Relaxed crystal structures

Ba2Rh2I (P63/mmc), relaxed in r2SCAN:
{"group": "P6_3/mmc", "cell": {"a": 4.429, "c": 19.182}, "sites": [["Ba", "4e", 0, 0, 0.111], ["Rh", "4f", "1/3", "2/3", 0.5005], ["I", "2c", "1/3", "2/3", 0.25]]}

BaRh2 (Fd-3m), relaxed in r2SCAN:
{"group": "Fd-3m", "origin": 2, "cell": {"a": 7.859}, "sites": [["Ba", "8b", 0.375, 0.375, 0.375], ["Rh", "16c", 0, 0, 0]]}

BaRh2 (Fd-3m), relaxed in PBEsol:
{"group": "Fd-3m", "origin": 2, "cell": {"a": 7.761}, "sites": [["Ba", "8b", 0.375, 0.375, 0.375], ["Rh", "16c", 0, 0, 0]]}

BaRhIn2 (Cmcm), relaxed in r2SCAN:
{"group": "Cmcm", "cell": {"a": 4.532, "b": 11.576, "c": 7.991}, "sites": [["Ba", "4c", 0, 0.0486, 0.25], ["Rh", "4c", 0, 0.7856, 0.25], ["In", "8f", 0, 0.3316, 0.0556]]}

BaRhSn3 (I4mm), relaxed in r2SCAN:
{"group": "I4mm", "cell": {"a": 4.892, "c": 11.118}, "sites": [["Ba", "2a", 0, 0, 0], ["Rh", "2a", 0, 0, 0.6554], ["Sn", "2a", 0, 0, 0.4224], ["Sn", "4b", 0, 0.5, 0.2492]]}

BaRhInSn2 (I4mm), relaxed in r2SCAN:
{"group": "I4mm", "cell": {"a": 4.884, "c": 11.211}, "sites": [["Ba", "2a", 0, 0, 0], ["Rh", "2a", 0, 0, 0.655], ["In", "2a", 0, 0, 0.4209], ["Sn", "4b", 0, 0.5, 0.2465]]}

BaRhSn2Sb (I4mm), relaxed in PBEsol:
{"group": "I4mm", "cell": {"a": 4.842, "c": 11.083}, "sites": [["Ba", "2a", 0, 0, 0], ["Rh", "2a", 0, 0, 0.6637], ["Sb", "2a", 0, 0, 0.4324], ["Sn", "4b", 0, 0.5, 0.2552]]}

Ba2Rh3Ir (R-3m), relaxed in r2SCAN:
{"group": "R-3m", "cell": {"a": 5.633, "c": 13.295}, "sites": [["Ba", "6c", 0, 0, 0.3743], ["Rh", "9d", 0.5, 0, 0.5], ["Ir", "3a", 0, 0, 0]]}

Ba2Rh3Pt (R-3m), relaxed in r2SCAN:
{"group": "R-3m", "cell": {"a": 5.557, "c": 13.759}, "sites": [["Ba", "6c", 0, 0, 0.376], ["Rh", "9d", 0.5, 0, 0.5], ["Pt", "3a", 0, 0, 0]]}

BaRhSi3 (I4mm), relaxed in r2SCAN:
{"group": "I4mm", "cell": {"a": 4.36, "c": 10.201}, "sites": [["Ba", "2a", 0, 0, 0], ["Rh", "2a", 0, 0, 0.6503], ["Si", "2a", 0, 0, 0.3964], ["Si", "4b", 0, 0.5, 0.2539]]}

BaRhPd (Imma), relaxed in r2SCAN:
{"group": "Imma", "cell": {"a": 5.667, "b": 5.477, "c": 8.042}, "sites": [["Ba", "4e", 0, 0.25, 0.1281], ["Rh", "4b", 0, 0, 0.5], ["Pd", "4d", 0.25, 0.25, 0.75]]}
